Relaxed structures: C2/m Ga2O3(100) on I-42d AgAlSe2(101)

4 cells of Ga2O3(100) on 2 of AgAlSe2(101), with [001] along [010]; the film is strained by +2.9% and +2.1% in the plane and −2.6% along its normal. The learned potential PET-MAD placed the film on the substrate, for up to three pairs of terminations. DFT then relaxed up to 6 Å on each side of the interface, with the rest of the substrate held and the rest of the film rigid, and the same atoms of each slab alone.

The strained slab of C2/m Ga2O3(100) alone (64 Ga and 96 O atoms), relaxed in r2SCAN+rVV10:
160
Lattice="5.9761 0 0 0 12.4091 0 0 0 34.56" pbc="T T F"
O 0.445 2.483 6.68
O 2.984 2.483 6.663
O 0.445 5.585 6.68
O 2.984 5.585 6.662
O 0.445 8.687 6.681
O 2.984 8.686 6.663
O 0.446 11.789 6.681
O 2.983 11.789 6.663
Ga 1.718 0.932 6.917
Ga 1.718 4.034 6.917
Ga 1.718 7.135 6.917
Ga 1.718 10.238 6.916
Ga 4.699 2.483 7.458
Ga 4.698 5.585 7.458
Ga 4.699 8.687 7.458
Ga 4.699 11.789 7.458
O 4.686 0.932 8.486
O 4.686 4.034 8.486
O 4.685 7.136 8.486
O 4.685 10.238 8.486
O 1.741 0.93 8.795
O 1.741 4.032 8.795
O 1.741 7.135 8.795
O 1.741 10.237 8.794
Ga 1.706 2.481 9.774
Ga 1.706 5.583 9.774
Ga 1.706 8.685 9.774
Ga 1.706 11.787 9.774
Ga 4.811 0.932 10.419
Ga 4.811 4.034 10.419
Ga 4.811 7.136 10.419
Ga 4.811 10.238 10.419
O 0.034 2.482 10.533
O 0.034 5.584 10.533
O 0.034 8.686 10.533
O 0.034 11.788 10.533
O 3.383 2.486 10.604
O 3.382 5.588 10.604
O 3.382 8.69 10.604
O 3.382 11.793 10.604
O 4.609 0.92 12.39
O 4.609 4.022 12.39
O 4.609 7.124 12.39
O 4.609 10.226 12.39
O 1.931 0.956 12.484
Ga 3.148 2.51 12.547
O 1.931 4.058 12.484
Ga 3.148 5.612 12.547
O 1.931 7.161 12.484
Ga 3.148 8.715 12.547
O 1.931 10.263 12.484
Ga 3.148 11.817 12.547
Ga 0.274 0.933 13.311
Ga 0.274 4.036 13.311
Ga 0.274 7.138 13.311
Ga 0.274 10.24 13.311
O 0.221 2.484 14.319
O 0.221 5.586 14.319
O 0.221 8.689 14.319
O 0.221 11.791 14.319
O 3.297 2.495 14.455
O 3.297 5.598 14.455
O 3.297 8.7 14.455
O 3.297 11.802 14.455
Ga 3.246 0.944 15.463
Ga 3.246 4.046 15.463
Ga 3.246 7.148 15.463
Ga 3.246 10.251 15.463
Ga 0.371 2.47 16.227
Ga 0.371 5.572 16.227
Ga 0.371 8.675 16.227
Ga 0.371 11.777 16.227
O 1.589 0.921 16.29
O 1.589 4.024 16.29
O 1.589 7.126 16.29
O 1.589 10.228 16.29
O 4.886 0.956 16.383
O 4.886 4.058 16.383
O 4.886 7.16 16.383
O 4.886 10.263 16.383
O 0.133 2.471 18.177
O 0.133 5.573 18.177
O 0.133 8.675 18.177
O 0.133 11.777 18.177
Ga 4.648 0.959 18.334
O 3.431 2.507 18.27
Ga 4.648 4.061 18.334
O 3.431 5.609 18.27
Ga 4.648 7.163 18.334
O 3.431 8.712 18.27
Ga 4.648 10.266 18.334
O 3.431 11.814 18.27
Ga 1.774 2.485 19.097
Ga 1.774 5.587 19.097
Ga 1.774 8.689 19.097
Ga 1.774 11.791 19.097
O 1.722 0.933 20.105
O 1.722 4.035 20.105
O 1.722 7.138 20.105
O 1.722 10.24 20.105
O 4.797 0.944 20.241
O 4.797 4.047 20.241
O 4.797 7.149 20.241
O 4.797 10.251 20.241
Ga 4.746 2.495 21.249
Ga 4.746 5.597 21.249
Ga 4.746 8.699 21.249
Ga 4.746 11.802 21.249
Ga 1.871 0.919 22.013
Ga 1.871 4.021 22.013
Ga 1.871 7.124 22.013
Ga 1.871 10.226 22.013
O 3.089 2.473 22.077
O 3.089 5.575 22.077
O 3.089 8.677 22.077
O 3.089 11.779 22.077
O 0.41 2.507 22.169
O 0.41 5.609 22.169
O 0.41 8.711 22.169
O 0.41 11.814 22.169
O 1.642 0.941 23.954
O 4.987 0.947 24.027
O 1.642 4.044 23.954
O 4.987 4.049 24.027
O 1.642 7.146 23.954
O 4.987 7.152 24.027
O 1.642 10.248 23.954
O 4.987 10.254 24.027
Ga 0.208 2.497 24.149
Ga 0.208 5.599 24.149
Ga 0.208 8.701 24.149
Ga 0.208 11.804 24.149
Ga 3.315 0.945 24.79
Ga 3.315 4.048 24.79
Ga 3.315 7.15 24.79
Ga 3.315 10.252 24.79
O 3.279 2.497 25.768
O 3.279 5.599 25.768
O 3.279 8.701 25.768
O 3.279 11.803 25.768
O 0.339 2.497 26.083
O 0.339 5.6 26.083
O 0.339 8.702 26.083
O 0.339 11.804 26.083
Ga 0.327 0.946 27.112
Ga 0.327 4.048 27.112
Ga 0.327 7.151 27.112
Ga 0.327 10.253 27.112
Ga 3.306 2.495 27.65
Ga 3.306 5.598 27.65
Ga 3.306 8.7 27.65
Ga 3.306 11.802 27.65
O 2.042 0.945 27.914
O 4.579 0.945 27.894
O 2.042 4.047 27.914
O 4.579 4.047 27.894
O 2.042 7.149 27.914
O 4.579 7.149 27.894
O 2.042 10.252 27.914
O 4.579 10.252 27.894

The interface (16 Ag, 16 Al, 64 Ga, 96 O and 32 Se atoms), relaxed in r2SCAN+rVV10:
224
Lattice="5.9761 0 0 0 12.4091 0 0 0 57.6" pbc="T T F"
Se 1.581 0.528 7.19
Se 4.569 6.733 7.19
Se 1.657 4.367 8.014
Se 4.645 10.572 8.014
Al 2.615 2.254 8.298
Al 5.603 8.458 8.298
Al 3.016 6.144 8.85
Al 0.028 12.348 8.85
Se 4.627 1.885 9.437
Se 1.639 8.09 9.437
Ag 0.173 3.979 10.143
Ag 3.161 10.183 10.143
Se 4.255 5.691 10.869
Se 1.267 11.896 10.869
Ag 3 1.404 11.456
Ag 0.012 7.609 11.456
Se 1.494 3.408 12.36
Se 4.482 9.613 12.36
Al 2.988 5.214 12.823
Al 0 11.418 12.823
Se 4.7 0.92 13.478
Se 1.712 7.125 13.478
Al 0 2.831 14.133
Al 2.988 9.036 14.133
Se 4.482 4.637 14.597
Se 1.494 10.842 14.597
Ag 2.988 0.448 15.442
Ag 0 6.653 15.442
Se 1.276 2.359 16.097
Se 4.264 8.564 16.097
Ag 2.988 4.27 16.751
Ag 0 10.475 16.751
Se 4.482 0.082 17.597
Se 1.494 6.286 17.597
Al 0 1.887 18.061
Al 2.988 8.092 18.061
Se 4.7 3.798 18.715
Se 1.712 10.003 18.715
Al 0 5.709 19.37
Al 2.988 11.914 19.37
Se 1.494 1.311 19.834
Se 4.482 7.515 19.834
Ag 2.988 3.326 20.68
Ag 0 9.531 20.68
Se 1.276 5.237 21.334
Se 4.264 11.442 21.334
Ag 5.941 0.968 21.98
Ag 2.932 7.175 21.963
Se 4.476 2.991 22.849
Se 1.498 9.208 22.846
Al 0.032 4.753 23.319
Al 3.008 10.987 23.324
Se 4.758 6.736 23.83
Se 1.731 0.517 23.9
Al 0.016 8.641 24.637
Al 3.043 2.387 24.686
Se 1.597 4.296 25.084
Se 4.56 10.515 25.11
Ag 2.894 6.661 25.535
Ag 5.775 0.522 25.578
Ag 5.844 3.281 26.59
Se 0.927 7.826 26.637
Ag 2.896 9.44 26.662
Se 3.872 1.74 26.762
O 5.737 3.395 29.129
O 2.317 6.451 29.147
O 2.371 9.644 29.078
O 2.298 0.272 29.167
O 5.754 0.286 29.155
O 2.278 3.388 29.157
O 5.719 6.436 29.207
O 5.753 9.636 29.176
Ga 1.002 8.022 29.269
Ga 1.058 1.822 29.399
Ga 1.045 4.944 29.409
Ga 1.043 11.156 29.4
Ga 4.028 0.291 29.92
Ga 4.005 3.379 29.915
Ga 4.007 6.471 29.964
Ga 4.046 9.612 29.965
O 4.015 1.838 30.953
O 3.997 4.909 30.974
O 4.004 8.046 30.957
O 4.017 11.165 30.975
O 1.078 8.045 31.186
O 1.054 1.834 31.273
O 1.06 4.928 31.281
O 1.077 11.139 31.272
Ga 1.032 6.51 32.205
Ga 1.033 9.568 32.216
Ga 1.034 0.279 32.252
Ga 1.032 3.382 32.262
Ga 4.138 1.835 32.89
Ga 4.143 4.934 32.893
Ga 4.13 8.04 32.89
Ga 4.144 11.144 32.896
O 5.34 0.285 33.014
O 5.337 3.381 33.021
O 5.337 6.496 32.983
O 5.34 9.583 32.99
O 2.711 0.29 33.076
O 2.71 3.382 33.079
O 2.7 6.501 33.066
O 2.703 9.586 33.07
O 3.932 1.823 34.858
O 3.932 4.925 34.858
O 3.932 8.027 34.858
O 3.932 11.13 34.858
Ga 2.47 0.311 35.015
O 1.254 1.86 34.952
Ga 2.47 3.414 35.015
O 1.254 4.962 34.952
Ga 2.47 6.516 35.015
O 1.254 8.064 34.952
Ga 2.47 9.618 35.015
O 1.254 11.166 34.952
Ga 5.572 1.837 35.779
Ga 5.572 4.939 35.779
Ga 5.572 8.041 35.779
Ga 5.572 11.144 35.779
O 5.52 0.285 36.787
O 5.52 3.388 36.787
O 5.52 6.49 36.787
O 5.52 9.592 36.787
O 2.62 0.297 36.923
O 2.62 3.399 36.923
O 2.62 6.501 36.923
O 2.62 9.603 36.923
Ga 2.569 1.847 37.931
Ga 2.569 4.949 37.931
Ga 2.569 8.052 37.931
Ga 2.569 11.154 37.931
Ga 5.67 0.271 38.695
Ga 5.67 3.374 38.695
Ga 5.67 6.476 38.695
Ga 5.67 9.578 38.695
O 0.912 1.825 38.758
O 0.912 4.927 38.758
O 0.912 8.029 38.758
O 0.912 11.132 38.758
O 4.209 1.859 38.851
O 4.209 4.961 38.851
O 4.209 8.064 38.851
O 4.209 11.166 38.851
O 5.432 0.272 40.645
O 5.432 3.374 40.645
O 5.432 6.476 40.645
O 5.432 9.579 40.645
O 2.753 0.308 40.738
O 2.753 3.411 40.738
O 2.753 6.513 40.738
O 2.753 9.615 40.738
Ga 3.97 1.862 40.802
Ga 3.97 4.965 40.802
Ga 3.97 8.067 40.802
Ga 3.97 11.169 40.802
Ga 1.096 0.286 41.565
Ga 1.096 3.388 41.565
Ga 1.096 6.49 41.565
Ga 1.096 9.592 41.565
O 1.044 1.836 42.573
O 1.044 4.939 42.573
O 1.044 8.041 42.573
O 1.044 11.143 42.573
O 4.12 1.848 42.709
O 4.12 4.95 42.709
O 4.12 8.052 42.709
O 4.12 11.155 42.709
Ga 4.069 0.296 43.717
Ga 4.069 3.398 43.717
Ga 4.069 6.5 43.717
Ga 4.069 9.603 43.717
O 2.412 0.274 44.545
Ga 1.194 1.823 44.481
O 2.412 3.376 44.545
Ga 1.194 4.925 44.481
O 2.412 6.478 44.545
Ga 1.194 8.027 44.481
O 2.412 9.581 44.545
Ga 1.194 11.129 44.481
O 5.709 0.308 44.637
O 5.709 3.41 44.637
O 5.709 6.513 44.637
O 5.709 9.615 44.637
O 0.965 1.845 46.422
O 0.965 4.947 46.422
O 0.965 8.05 46.422
O 0.965 11.152 46.422
O 4.31 1.851 46.495
O 4.31 4.953 46.495
O 4.31 8.055 46.495
O 4.31 11.157 46.495
Ga 5.507 0.298 46.617
Ga 5.507 3.4 46.617
Ga 5.507 6.503 46.617
Ga 5.507 9.605 46.617
Ga 2.638 1.849 47.258
Ga 2.638 4.951 47.258
Ga 2.638 8.053 47.258
Ga 2.638 11.155 47.258
O 2.602 0.298 48.236
O 2.602 3.4 48.236
O 2.602 6.502 48.236
O 2.602 9.604 48.236
O 5.638 0.298 48.551
O 5.638 3.401 48.551
O 5.638 6.503 48.551
O 5.638 9.605 48.551
Ga 5.625 1.849 49.58
Ga 5.625 4.952 49.58
Ga 5.625 8.054 49.58
Ga 5.625 11.156 49.58
Ga 2.629 0.296 50.118
Ga 2.629 3.399 50.118
Ga 2.629 6.501 50.118
Ga 2.629 9.603 50.118
O 1.365 1.848 50.382
O 3.902 1.848 50.362
O 1.365 4.951 50.382
O 3.902 4.95 50.362
O 1.365 8.053 50.382
O 3.902 8.053 50.362
O 1.365 11.155 50.382
O 3.902 11.155 50.362
